Relaxed point defects in TlYO3 (R3c)

Each is one defect in a periodic cell, named by the atoms that it adds and removes. Nearby atoms may have rearranged, and its site needn't be the most stable one. Unless it was free, the lattice is the bulk crystal's, which may come from another functional.

One O vacancy (O35Tl12Y12, charge +2), loosely relaxed in r2SCAN:
59
Lattice="-2.8858 8.3307 -5.0598 -5.7716 6.6645 5.0598 5.7716 6.6645 5.0598" pbc="T T T"
Y -2.803 8.184 -1.677
O -2.105 10.194 -0.975
O -1.674 6.579 -0.853
O -4.545 11.632 -0.942
O 1.184 11.707 -0.854
O -1.957 13.165 -0.798
Tl -0.008 10.024 -0.108
Y 0.031 6.673 0.708
Y -2.899 11.645 0.747
Y 2.861 11.675 0.734
O -3.734 6.439 1.639
O -0.875 8.535 1.592
O -4.081 9.997 1.65
O -0.863 11.456 1.621
O -3.75 13.5 1.644
O 2.056 13.656 1.634
O 2.076 3.54 1.692
O -1.145 4.97 1.655
O 2.045 6.478 1.673
O 1.697 10.013 1.662
O -6.648 11.477 1.662
O -1.224 15.006 1.662
O -7.072 15.073 1.675
O -3.757 16.446 1.657
Tl 2.931 8.36 2.377
Tl -5.778 13.34 2.428
Tl -0.009 13.337 2.417
Tl -2.902 8.317 2.464
Tl 0.121 3.503 2.603
Y -2.883 4.961 3.209
Y -5.758 10.026 3.25
Y -0.031 10 3.201
Y 2.942 5.06 3.266
Y -2.9 14.987 3.258
O 1.133 8.312 4.138
O 0.858 11.858 4.13
O -4.972 14.807 4.141
O 0.876 14.837 4.11
O -2.116 6.827 4.196
O 3.777 9.734 4.237
O -2.042 9.774 4.185
O -4.903 11.869 4.19
O -1.682 13.342 4.167
O -2.085 16.839 4.222
O -1.989 19.72 4.176
O 3.78 6.889 4.258
O -4.633 8.362 4.252
Tl -0.083 6.638 4.998
Tl 2.871 11.591 4.985
Tl -2.862 11.668 4.978
Tl -0.03 16.657 4.985
Y 2.673 8.297 5.644
Y 0.018 13.328 5.725
Y -2.894 8.341 5.789
O 2.048 10.139 6.701
O -1.156 11.696 6.728
O -0.789 15.176 6.719
Tl -0.018 9.978 7.523
Tl 0.076 13.246 9.94

One O vacancy (O35Tl12Y12, charge +1, atomic moments summing to 0.7 μB), loosely relaxed in r2SCAN:
59
Lattice="-2.8858 8.3307 -5.0598 -5.7716 6.6645 5.0598 5.7716 6.6645 5.0598" pbc="T T T"
Y -2.805 8.229 -1.701
O -1.678 6.622 -0.863
O -2.055 10.137 -0.876
O -4.611 11.636 -0.871
O -2.054 13.114 -0.917
O 1.176 11.718 -0.847
Tl 0.011 10.01 -0.082
Y 0.035 6.666 0.715
Y -2.895 11.641 0.679
Y 2.863 11.688 0.729
O -1.197 5.047 1.637
O -0.835 8.517 1.64
O -0.865 11.468 1.64
O -3.733 13.501 1.638
O 2.055 13.653 1.633
O -1.208 14.998 1.645
O -3.743 16.45 1.649
O 2.121 3.559 1.652
O -3.761 6.462 1.662
O 2.052 6.503 1.668
O -4.075 10.009 1.665
O 1.707 10.031 1.677
O -6.671 11.478 1.694
O -7.048 15.063 1.664
Tl -0.01 3.256 2.367
Tl 2.931 8.362 2.407
Tl -5.765 13.34 2.428
Tl -0.001 13.333 2.434
Tl -2.887 8.328 2.457
Y -2.854 4.965 3.22
Y 2.869 5.022 3.246
Y -0.016 10.002 3.221
Y -2.894 14.986 3.238
Y -5.75 10.03 3.257
O -4.943 14.801 4.147
O 0.875 14.834 4.116
O -2.104 6.838 4.201
O 3.753 6.87 4.25
O 1.153 8.327 4.171
O -4.62 8.358 4.237
O 3.776 9.745 4.231
O -2.024 9.778 4.181
O -4.902 11.87 4.191
O 0.868 11.857 4.157
O -1.683 13.347 4.175
O -2.102 16.835 4.226
O -1.982 19.735 4.183
Tl -0.059 6.617 4.966
Tl 2.89 11.621 5.012
Tl -2.854 11.665 4.985
Tl -0.039 16.661 4.998
Y 2.717 8.31 5.675
Y 0.016 13.337 5.74
Y -2.882 8.347 5.785
O 2.043 10.143 6.715
O -0.79 15.187 6.723
O -1.15 11.72 6.75
Tl -0.024 9.994 7.53
Tl 0.058 13.26 9.939

One Y vacancy (O36Tl12Y11, charge -3), relaxed in r2SCAN:
59
Lattice="-2.8858 8.3307 -5.0598 -5.7716 6.6645 5.0598 5.7716 6.6645 5.0598" pbc="T T T"
Tl -2.88 8.324 -4.862
O -3.816 9.945 -3.607
Tl -2.862 11.516 -2.519
O 1.203 11.582 -0.958
O -1.57 6.56 -0.821
O -2.041 10.379 -0.789
O -4.59 11.739 -0.805
O -1.998 13.185 -0.822
Tl -0.076 9.927 -0.169
Tl -5.693 9.983 -0.122
Y -0.01 6.602 0.762
Y -2.86 11.738 0.791
O 1.979 13.362 1.448
O -6.785 15 1.464
O -0.84 8.515 1.64
O 1.678 9.976 1.599
O -6.637 11.413 1.636
O -1.199 15.047 1.648
O -3.747 16.472 1.627
O 2.08 3.504 1.679
O -1.143 4.96 1.739
O 2.016 6.425 1.71
O -3.757 6.458 1.659
O -4.07 10.055 1.692
O -0.84 11.578 1.712
O -3.799 13.55 1.683
Tl -2.903 8.347 2.386
Tl 2.871 8.306 2.446
Tl -5.929 13.354 2.516
Tl 0.14 13.461 2.517
Y -0.007 10.054 3.172
Y -2.889 14.97 3.223
Y -2.883 5.019 3.254
Y 2.909 4.973 3.299
Y -5.798 9.972 3.259
O -2.004 6.896 4.091
O 1.144 8.387 4.148
O -2 9.828 4.136
O 3.673 9.825 4.101
O -2.014 16.82 4.126
O 3.72 6.847 4.182
O -4.586 8.331 4.152
O -4.931 11.794 4.225
O 0.81 11.828 4.242
O -1.76 13.346 4.235
O 0.696 14.744 4.24
O -4.866 14.753 4.241
O -2.031 19.788 4.159
Tl 2.882 11.729 4.945
Tl -0.006 6.687 4.984
Tl -2.9 11.653 5.011
Y -2.867 8.365 5.694
Y 2.848 8.361 5.708
Y -2.871 18.248 5.702
Y -0.031 13.327 5.803
O 2.068 10.211 6.704
O -1.209 11.663 6.727
O -0.849 15.168 6.747
Tl 0.025 10.002 7.502

One Y vacancy (O36Tl12Y11, charge -2, atomic moments summing to 0.8 μB), relaxed in r2SCAN:
59
Lattice="-2.8858 8.3307 -5.0598 -5.7716 6.6645 5.0598 5.7716 6.6645 5.0598" pbc="T T T"
Tl -2.88 8.328 -4.863
O -3.808 9.951 -3.606
Tl -2.888 11.549 -2.544
O 1.204 11.586 -0.948
O -1.563 6.536 -0.839
O -2.018 10.372 -0.828
O -4.586 11.738 -0.811
O -2.008 13.146 -0.833
Tl -0.038 9.936 -0.138
Tl -5.712 9.997 -0.113
Y 0.002 6.621 0.776
Y -2.875 11.729 0.799
O 1.967 13.375 1.446
O -6.787 14.997 1.462
O -3.753 6.461 1.649
O -0.849 8.524 1.632
O 1.684 9.978 1.614
O -6.628 11.426 1.645
O -1.205 15.024 1.636
O -3.744 16.47 1.633
O 2.064 3.515 1.676
O -1.158 4.981 1.725
O 2.022 6.424 1.709
O -4.073 10.045 1.68
O -0.842 11.552 1.693
O -3.781 13.548 1.681
Tl -2.906 8.345 2.404
Tl 2.879 8.311 2.452
Tl -5.904 13.364 2.497
Tl 0.124 13.43 2.507
Y -0.007 10.043 3.187
Y -2.885 14.979 3.23
Y -2.891 5.021 3.26
Y 2.918 4.978 3.303
Y -5.8 9.971 3.26
O -1.993 6.897 4.096
O 1.145 8.369 4.147
O -2.009 9.834 4.14
O 3.676 9.826 4.112
O -2.019 16.826 4.135
O 3.725 6.856 4.177
O -4.58 8.331 4.151
O -4.938 11.818 4.224
O 0.808 11.832 4.237
O -1.747 13.333 4.223
O -4.871 14.753 4.235
O 0.671 14.753 4.215
O -2.04 19.792 4.159
Tl -0.002 6.678 4.993
Tl -2.898 11.652 5.025
Tl 2.87 11.707 4.961
Y -2.865 8.365 5.703
Y 2.847 8.353 5.716
Y -2.866 18.259 5.718
Y -0.028 13.325 5.809
O 2.066 10.207 6.71
O -1.212 11.662 6.726
O -0.847 15.176 6.738
Tl 0.027 9.999 7.508

One Tl vacancy (O36Tl11Y12, charge -3), relaxed in r2SCAN:
59
Lattice="-2.8858 8.3307 -5.0598 -5.7716 6.6645 5.0598 5.7716 6.6645 5.0598" pbc="T T T"
O -3.81 9.917 -3.254
Y -2.887 8.325 -1.994
O -1.716 6.693 -0.855
O 1.142 11.658 -0.866
O -1.991 13.144 -0.87
O -2.057 10.159 -0.847
O -4.602 11.758 -0.83
Tl -0.011 9.981 -0.092
Y -0.032 6.667 0.702
Y -2.878 11.665 0.69
O 1.98 6.416 1.595
O -3.74 6.48 1.639
O 1.707 10.022 1.639
O -4.082 10.065 1.611
O -6.652 11.464 1.633
O 2.045 3.503 1.663
O -1.183 5.062 1.687
O -0.847 8.513 1.68
O -0.896 11.464 1.682
O -3.674 13.494 1.685
O -1.172 15.037 1.662
O -3.793 16.456 1.678
O 1.984 13.386 1.795
O -6.808 15.005 1.815
Tl 2.844 8.326 2.421
Tl -0.002 3.393 2.488
Tl -2.889 8.378 2.471
Tl -5.741 13.278 2.472
Tl -0.029 13.328 2.513
Y -2.949 5.018 3.236
Y 2.947 5.027 3.238
Y -5.778 9.937 3.216
Y 0.015 10.027 3.245
Y -2.888 14.987 3.247
O 3.522 6.942 4.016
O -2.015 19.565 4.017
O -4.421 8.496 4.063
O -2.033 6.818 4.215
O 1.116 8.406 4.227
O -1.937 9.829 4.234
O 3.763 9.837 4.169
O -4.962 11.83 4.172
O -1.704 13.347 4.204
O -4.861 14.776 4.246
O 0.881 14.792 4.215
O -2.053 16.753 4.223
O 0.798 11.835 4.256
Tl 0.008 16.678 4.944
Tl 0.011 6.696 5.001
Tl -2.899 11.629 4.996
Tl 2.88 11.672 4.98
Y -3.007 8.273 5.724
Y 3.014 8.263 5.69
Y -2.881 18.444 5.686
Y 0.003 13.338 5.815
O 2.125 10.156 6.638
O -1.191 11.673 6.693
O -0.845 15.189 6.684
Tl 0.055 9.952 7.451

One Tl vacancy (O36Tl11Y12, charge -2, atomic moments summing to 0.8 μB), loosely relaxed in r2SCAN:
59
Lattice="-2.8858 8.3307 -5.0598 -5.7716 6.6645 5.0598 5.7716 6.6645 5.0598" pbc="T T T"
O -3.811 9.916 -3.259
Y -2.887 8.322 -1.994
O -1.713 6.69 -0.855
O 1.158 11.647 -0.876
O -1.991 13.133 -0.869
O -2.061 10.16 -0.85
O -4.6 11.764 -0.826
Tl -0.021 9.973 -0.1
Y -0.028 6.664 0.704
Y -2.874 11.664 0.702
O 1.994 6.423 1.619
O -3.735 6.477 1.64
O 1.706 10.015 1.64
O -4.088 10.069 1.616
O -6.659 11.462 1.637
O 2.051 3.504 1.657
O -1.183 5.047 1.679
O -0.85 8.511 1.68
O -0.884 11.457 1.681
O -3.663 13.503 1.693
O -1.173 15.047 1.664
O -3.793 16.454 1.661
O 1.975 13.384 1.793
O -6.806 14.997 1.809
Tl 2.846 8.332 2.421
Tl 0.005 3.382 2.491
Tl -2.892 8.384 2.466
Tl -5.733 13.278 2.473
Tl -0.04 13.329 2.514
Y -2.905 5.03 3.222
Y 2.931 4.994 3.232
Y -5.779 9.944 3.222
Y 0.011 10.019 3.243
Y -2.886 14.998 3.248
O 3.532 6.939 4.021
O -4.424 8.473 4.04
O -2.027 19.567 4.012
O -2.017 6.821 4.207
O 1.15 8.382 4.211
O -1.945 9.83 4.231
O 3.748 9.832 4.173
O -4.958 11.835 4.177
O -1.706 13.359 4.21
O 0.874 14.796 4.215
O -2.044 16.82 4.196
O 0.792 11.828 4.26
O -4.851 14.779 4.254
Tl 0.019 6.679 5.004
Tl -2.895 11.636 4.99
Tl 2.873 11.682 4.971
Tl 0.025 16.684 4.954
Y -3.015 8.268 5.712
Y 3.006 8.285 5.721
Y -2.903 18.423 5.731
Y 0.004 13.345 5.814
O 2.097 10.165 6.663
O -1.191 11.669 6.697
O -0.864 15.199 6.679
Tl 0.022 9.949 7.43

One interstitial O atom (O37Tl12Y12, charge -2), loosely relaxed in r2SCAN:
61
Lattice="-2.8858 8.3307 -5.0598 -5.7716 6.6645 5.0598 5.7716 6.6645 5.0598" pbc="T T T"
O -3.978 9.718 -3.129
Y -2.9 8.308 -1.778
O -1.611 6.67 -0.919
O -2.016 10.204 -0.902
O -4.643 11.728 -0.794
O 1.196 11.736 -0.779
O -2.007 13.204 -0.806
Tl 0.014 10.023 -0.046
Y -0.004 6.607 0.711
Y -2.89 11.693 0.653
Y 2.91 11.714 0.764
O -3.447 6.292 1.36
O -1.056 4.918 1.705
O 1.991 6.479 1.736
O -0.831 8.485 1.667
O -4.03 10.062 1.662
O 1.647 10.083 1.71
O -6.643 11.453 1.741
O -0.918 11.46 1.696
O -3.713 13.541 1.695
O -6.955 15.023 1.69
O -1.18 14.992 1.74
O -3.756 16.461 1.711
O 2.307 3.586 1.844
O 2.033 13.475 1.763
Tl 0.134 3.191 2.181
Tl -2.874 8.285 2.368
Tl 2.819 8.364 2.468
Tl -5.754 13.3 2.481
Tl -0.001 13.307 2.598
O -4.903 7.668 2.941
Y -2.856 4.97 3.187
Y -5.694 9.849 3.249
Y -0.065 10.012 3.272
Y -2.863 14.993 3.309
Y 2.9 5.07 3.377
O -2.139 6.867 4.198
O 3.767 6.928 4.237
O 1.129 8.359 4.225
O -2.071 9.767 4.215
O 3.728 9.768 4.175
O -4.879 11.826 4.21
O -2.101 16.902 4.176
O 0.752 11.831 4.253
O -1.684 13.363 4.29
O -4.869 14.814 4.261
O 0.896 14.786 4.33
O -1.973 19.824 4.261
Tl -5.666 6.801 4.939
Tl 2.901 11.6 4.861
Tl -0.059 6.677 5.027
Tl -0.02 16.709 4.981
Tl -2.839 11.675 5.086
O -4.994 8.931 5.179
Y 2.851 8.299 5.831
Y -2.888 8.362 5.823
Y 0.107 13.429 5.992
O -1.047 15.34 6.529
O 2.027 10.128 6.769
O -1.128 11.768 6.828
Tl -0.02 10.026 7.573

One interstitial O atom (O37Tl12Y12, charge -1, atomic moments summing to 0.9 μB), loosely relaxed in r2SCAN:
61
Lattice="-2.8858 8.3307 -5.0598 -5.7716 6.6645 5.0598 5.7716 6.6645 5.0598" pbc="T T T"
O -3.89 9.722 -3.219
Y -2.889 8.308 -1.754
O -1.645 6.667 -0.886
O -2.028 10.184 -0.862
O -4.592 11.707 -0.853
O 1.193 11.712 -0.802
O -2.027 13.157 -0.839
Tl 0.018 10.013 -0.039
Y 0.008 6.618 0.712
Y -2.886 11.682 0.693
Y 2.913 11.681 0.75
O -3.539 6.369 1.459
O -4.041 10.02 1.648
O -1.114 4.947 1.677
O 2.002 6.466 1.719
O -0.798 8.497 1.67
O 1.667 10.071 1.712
O -6.617 11.483 1.689
O -0.901 11.466 1.703
O -3.702 13.541 1.682
O 2.052 13.49 1.734
O -6.961 15.026 1.685
O -1.171 14.997 1.721
O -3.735 16.466 1.713
O 2.187 3.542 1.801
Tl 0.06 3.247 2.348
Tl -2.843 8.311 2.395
Tl 2.832 8.35 2.476
Tl -5.751 13.326 2.475
Tl 0.005 13.316 2.576
Y -2.878 5 3.22
O -4.901 7.717 3.196
Y -5.74 9.919 3.214
Y 2.891 5.04 3.339
Y -0.029 10.021 3.28
Y -2.857 14.987 3.299
O -2.096 6.867 4.206
O 3.721 6.891 4.247
O 1.145 8.357 4.227
O -2.051 9.762 4.203
O 3.723 9.78 4.177
O -4.895 11.851 4.181
O -4.882 14.805 4.229
O -2.077 16.884 4.175
O -1.989 19.794 4.243
O 0.777 11.852 4.268
O -1.675 13.356 4.285
O 0.884 14.785 4.297
Tl 2.89 11.63 4.925
Tl -0.007 16.706 4.947
Tl -0.022 6.666 5.021
O -4.899 8.946 5.043
Tl -2.862 11.662 5.043
Tl -5.753 6.709 5.051
Y -2.852 8.336 5.823
Y 2.856 8.325 5.817
Y 0.061 13.42 5.973
O -1.013 15.325 6.551
O 2.04 10.166 6.753
O -1.166 11.734 6.797
Tl -0.005 10.024 7.564

One interstitial Y atom (O36Tl12Y13, charge +3), loosely relaxed in r2SCAN:
61
Lattice="-2.8858 8.3307 -5.0598 -5.7716 6.6645 5.0598 5.7716 6.6645 5.0598" pbc="T T T"
O -3.685 9.775 -3.456
Y -2.892 8.306 -1.831
O -4.689 11.519 -1.099
O -1.933 10.106 -0.981
O -2.126 13.202 -0.972
O -1.676 6.659 -0.875
O 1.2 11.639 -0.719
Tl 0.036 9.92 -0.042
Y -2.957 11.586 0.185
Y -0.028 6.698 0.757
Y 2.91 11.642 0.82
O -1.201 4.999 1.611
O -6.962 14.989 1.642
O -3.719 6.474 1.678
O -0.843 8.543 1.719
O 1.666 9.994 1.726
O -3.956 10.107 1.723
O -6.571 11.436 1.716
O -1.041 11.531 1.682
O -3.707 13.333 1.693
O 2.033 13.506 1.669
O -1.197 14.972 1.696
O -3.746 16.439 1.722
O 2.206 3.438 1.935
O 1.913 6.461 1.926
Tl 0.054 3.337 2.145
Tl -2.872 8.296 2.511
Tl -5.814 13.347 2.472
Tl 0.036 13.349 2.514
Tl 2.889 8.327 2.57
Tl -2.915 18.345 2.567
Tl -2.88 11.669 2.983
Y -2.897 4.984 3.24
Y -5.812 9.991 3.32
Y 0.032 9.965 3.322
Y -2.869 15.022 3.299
Y 2.898 5.027 3.7
O -2.025 6.847 4.222
O -4.526 8.38 4.202
O 0.778 11.893 4.193
O -4.892 14.708 4.194
O 0.856 14.814 4.236
O 3.729 6.939 4.316
O 1.202 8.392 4.303
O 3.737 9.811 4.254
O -2.037 9.997 4.322
O -1.829 13.235 4.319
O -2.099 16.837 4.257
O -1.985 19.756 4.28
O -4.732 11.746 4.355
Tl 0.016 6.713 5.022
Tl 2.847 11.682 4.97
Tl -0.071 16.639 5.032
Y -2.846 11.697 5.703
Y -2.868 8.278 5.818
Y 0.057 13.355 5.839
Y 2.867 8.386 5.901
O 1.952 10.26 6.704
O -0.819 15.196 6.772
O -1.153 11.847 7.061
Tl 0.041 13.316 10.011

One interstitial Tl atom (O36Tl13Y12, charge +3), loosely relaxed in r2SCAN:
61
Lattice="-2.8858 8.3307 -5.0598 -5.7716 6.6645 5.0598 5.7716 6.6645 5.0598" pbc="T T T"
O -3.721 9.97 -3.306
Tl -2.791 11.661 -1.903
Y -2.836 8.291 -1.825
O -1.671 6.627 -0.881
O 1.185 11.62 -0.907
O -2.075 10.054 -0.604
O -4.563 11.809 -0.627
O -1.834 13.098 -0.547
Tl 0.051 9.973 -0.009
Tl -2.882 14.966 -0.013
Tl 0.013 3.308 0.458
Y -0.002 6.682 0.715
Y -2.848 11.635 1.104
O -4.051 9.861 1.523
O -6.612 11.555 1.48
O 2.006 6.345 1.642
O -3.72 6.455 1.648
O 2.077 13.545 1.602
O -6.977 15.046 1.625
O -3.713 16.438 1.648
O 1.924 3.428 1.722
O -1.017 4.892 1.726
O -0.759 8.474 1.722
O 1.759 9.99 1.697
O -0.775 11.395 1.734
O -1.171 15.021 1.721
O -3.733 13.532 1.753
Tl 2.83 8.236 2.419
Tl -2.82 8.294 2.436
Tl 0.03 13.309 2.393
Tl -5.793 13.354 2.431
Y -5.858 9.943 2.691
Y -2.885 4.991 3.226
Y 2.957 4.986 3.254
Y 0.038 9.953 3.302
Y -2.87 14.994 3.3
O -1.677 13.281 4.113
O 0.887 14.759 4.105
O -2.025 16.909 4.101
O -2.026 19.776 4.104
O -2.045 6.837 4.188
O 3.766 6.863 4.161
O 1.245 8.288 4.195
O -4.715 8.441 4.2
O -2.056 9.772 4.169
O 3.917 9.817 4.216
O -4.958 11.629 4.178
O 0.854 11.841 4.174
O -4.916 14.739 4.2
Tl 0.038 16.649 4.649
Tl -2.835 11.666 4.976
Tl 2.854 11.66 4.963
Y 0.013 13.299 5.716
Y -2.897 18.319 5.719
Y -2.809 8.301 5.781
Y 2.874 8.258 5.775
O -0.993 15.139 6.458
O 2.13 10.172 6.681
O -1.183 11.642 6.685
Tl 0.044 9.987 7.449
Tl 0.035 13.26 10.011

One interstitial Tl atom (O36Tl13Y12, charge +1), loosely relaxed in r2SCAN:
61
Lattice="-2.8858 8.3307 -5.0598 -5.7716 6.6645 5.0598 5.7716 6.6645 5.0598" pbc="T T T"
O -3.703 9.8 -3.442
Y -2.876 8.351 -1.828
O -1.948 10.15 -0.956
O -4.658 11.542 -1.033
O -2.114 13.174 -0.916
O -1.778 6.726 -0.819
O 1.167 11.645 -0.714
Tl 0.034 9.904 -0.058
Y -2.951 11.596 0.324
Y -0.018 6.642 0.703
Y 2.884 11.669 0.796
O -0.763 8.529 1.611
O -6.617 11.381 1.615
O -1.224 15.035 1.587
O -1.209 4.997 1.658
O -3.712 6.49 1.733
O 1.711 10.011 1.697
O 1.98 13.52 1.685
O -6.94 14.941 1.659
O -3.764 16.491 1.692
O -3.945 10.125 1.796
O -1.069 11.512 1.754
O -3.663 13.289 1.782
O 2.205 3.415 1.951
O 1.865 6.459 1.99
Tl 0.056 3.353 2.229
Tl -2.804 8.261 2.488
Tl 2.877 8.33 2.548
Tl -5.823 13.283 2.48
Tl 0.006 13.403 2.531
Tl -2.914 18.343 2.553
Tl -2.894 11.618 3.2
Y -2.889 15.054 3.229
Y -2.906 4.951 3.27
Y -5.839 9.941 3.271
Y 0.065 9.976 3.253
Y 2.882 5.024 3.682
O -1.942 9.515 4.09
O -5.167 11.848 4.132
O -1.502 13.593 4.138
O 3.713 9.814 4.226
O 0.787 11.852 4.248
O -4.852 14.72 4.201
O -2.112 16.884 4.199
O -2.038 6.683 4.33
O 3.719 6.933 4.308
O -4.586 8.377 4.25
O 1.216 8.4 4.256
O 0.997 14.893 4.34
O -2.009 19.775 4.286
Tl 0.012 6.733 4.983
Tl 2.861 11.688 4.985
Tl -0.092 16.632 5.008
Tl -2.757 11.759 5.732
Y -2.88 8.274 5.784
Y 0.075 13.378 5.815
Y 2.875 8.403 5.859
O 1.969 10.252 6.71
O -0.861 15.162 6.754
O -1.074 11.898 7.157
Tl 0.021 13.33 10.019

One interstitial Tl atom (O36Tl13Y12, charge +2, atomic moments summing to 0.8 μB), loosely relaxed in r2SCAN:
61
Lattice="-2.8858 8.3307 -5.0598 -5.7716 6.6645 5.0598 5.7716 6.6645 5.0598" pbc="T T T"
O -3.704 9.77 -3.445
Y -2.886 8.315 -1.834
O -4.674 11.544 -1.085
O -1.945 10.131 -0.998
O -2.129 13.192 -0.977
O -1.692 6.675 -0.862
O 1.205 11.649 -0.721
Tl 0.033 9.933 -0.048
Y -2.947 11.597 0.207
Y -0.02 6.684 0.744
Y 2.919 11.648 0.808
O -1.212 5.019 1.617
O -6.952 14.999 1.646
O -3.742 6.468 1.679
O -0.824 8.539 1.695
O 1.696 10.007 1.729
O -3.964 10.109 1.715
O -6.576 11.43 1.709
O -1.039 11.517 1.68
O -3.684 13.335 1.7
O 2.049 13.504 1.675
O -1.197 14.986 1.699
O -3.761 16.449 1.72
O 2.198 3.432 1.952
O 1.892 6.474 1.967
Tl 0.023 3.342 2.179
Tl -2.864 8.284 2.497
Tl -5.815 13.345 2.474
Tl 0.043 13.354 2.503
Tl 2.905 8.335 2.562
Tl -2.907 18.331 2.559
Tl -2.883 11.659 3.044
Y -2.902 4.99 3.239
Y -5.827 9.969 3.308
Y 0.06 9.959 3.294
Y -2.879 15.046 3.282
Y 2.893 5.022 3.677
O -2.04 6.84 4.223
O -4.549 8.388 4.219
O 0.772 11.872 4.201
O -4.881 14.719 4.202
O 0.874 14.807 4.24
O 3.722 6.928 4.319
O 1.203 8.386 4.291
O 3.738 9.812 4.255
O -2.013 9.912 4.271
O -4.822 11.764 4.315
O -1.788 13.3 4.289
O -2.083 16.837 4.254
O -1.984 19.763 4.275
Tl 0.006 6.708 5.018
Tl 2.846 11.684 4.979
Tl -0.051 16.636 5.03
Tl -2.839 11.708 5.731
Y -2.877 8.294 5.802
Y 0.037 13.345 5.82
Y 2.869 8.38 5.889
O 1.965 10.249 6.708
O -0.818 15.177 6.774
O -1.126 11.859 7.101
Tl 0.032 13.317 10.02

O in place of one Y atom (O37Tl12Y11, charge +1, atomic moments summing to 1.7 μB), loosely relaxed in r2SCAN:
60
Lattice="-2.8858 8.3307 -5.0598 -5.7716 6.6645 5.0598 5.7716 6.6645 5.0598" pbc="T T T"
Tl -2.864 8.336 -4.864
O -3.796 9.916 -3.579
O -3.114 8.05 -1.258
O -1.87 10.482 -1.01
O 1.214 11.599 -0.944
O -4.572 11.687 -0.872
O -2.03 13.058 -0.945
O -2.284 7.111 -0.743
Tl 0.082 9.941 -0.06
Tl -5.76 10.121 0.02
Y -2.883 11.706 0.734
Y 0.084 6.682 0.792
O -1.268 5.086 1.545
O 1.919 13.411 1.481
O -6.806 15.017 1.524
O 2.02 3.599 1.568
O 2.079 6.475 1.615
O -0.879 8.509 1.603
O -4.078 10.051 1.63
O -0.855 11.398 1.603
O -3.685 13.53 1.645
O -3.817 6.396 1.713
O 1.711 9.958 1.654
O -6.669 11.512 1.748
O -1.164 14.965 1.664
O -3.717 16.451 1.651
Tl -0.053 3.313 2.325
Tl -2.937 8.304 2.422
Tl 0.035 13.263 2.402
Tl -5.791 13.406 2.407
Tl 2.949 8.339 2.471
Y 2.924 4.972 3.237
Y -0.028 9.962 3.217
Y -2.866 14.986 3.228
Y -2.914 5.028 3.31
Y -5.768 9.987 3.293
O -1.992 6.892 4.126
O 3.742 6.884 4.096
O 3.714 9.839 4.144
O -2.053 9.866 4.122
O -1.595 13.366 4.143
O -4.555 8.341 4.153
O 1.157 8.312 4.151
O 0.804 11.817 4.203
O -5.048 11.936 4.158
O -4.931 14.73 4.181
O -1.982 16.784 4.211
O -2.028 19.772 4.215
O 1.364 14.679 4.296
Tl -2.911 11.694 4.945
Tl 0.003 6.646 4.991
Tl 2.765 11.554 5.103
Y 2.859 8.277 5.737
Y -2.857 8.387 5.738
Y -0.033 13.248 5.842
Y -2.882 18.305 5.768
O -0.748 15.23 6.61
O -1.192 11.64 6.709
O 2.069 10.124 6.773
Tl 0.024 9.978 7.549

O in place of one Y atom (O37Tl12Y11, charge -1), loosely relaxed in r2SCAN:
60
Lattice="-2.8858 8.3307 -5.0598 -5.7716 6.6645 5.0598 5.7716 6.6645 5.0598" pbc="T T T"
Tl -2.853 8.32 -4.901
O -3.782 9.937 -3.666
Tl -2.868 11.536 -2.612
O 1.25 11.572 -1.002
O -2.271 6.914 -0.86
O -1.918 10.516 -0.915
O -4.569 11.677 -0.854
O -2.03 13.246 -0.891
O -3.048 8.055 -0.467
Tl -0.034 9.925 -0.199
Tl -5.681 10.006 -0.032
Y -2.812 11.727 0.711
Y 0.007 6.644 0.773
O 1.937 13.388 1.375
O -6.763 15.019 1.454
O 2.05 3.591 1.563
O -1.205 5 1.621
O 2.019 6.457 1.619
O -0.884 8.499 1.593
O 1.677 9.932 1.562
O -0.82 11.506 1.65
O -3.695 13.549 1.644
O -3.713 16.466 1.614
O -3.831 6.378 1.74
O -4.083 10.088 1.66
O -6.672 11.494 1.724
O -1.11 15.016 1.73
Tl -2.954 8.314 2.347
Tl 2.903 8.326 2.44
Tl -5.816 13.391 2.394
Tl 0.136 13.342 2.475
Y -0.035 10.002 3.149
Y -2.868 14.988 3.211
Y -2.867 5.017 3.299
Y 2.899 4.956 3.26
Y -5.793 9.989 3.28
O -2.007 6.93 4.075
O 3.726 6.872 4.078
O -4.572 8.344 4.128
O 1.164 8.388 4.143
O 3.683 9.844 4.1
O -2.054 9.893 4.093
O 0.764 11.791 4.224
O -5.072 11.921 4.159
O -1.646 13.402 4.206
O -4.937 14.708 4.16
O -1.93 16.771 4.189
O -1.997 19.755 4.187
O 1.234 14.608 4.308
Tl -0.003 6.713 4.977
Tl -2.923 11.709 4.952
Tl 2.793 11.599 5.071
Y 2.863 8.296 5.707
Y -2.853 8.404 5.672
Y -2.872 18.256 5.72
Y -0.04 13.249 5.853
O -0.777 15.213 6.65
O 2.081 10.141 6.749
O -1.214 11.646 6.72
Tl 0.041 10.001 7.521
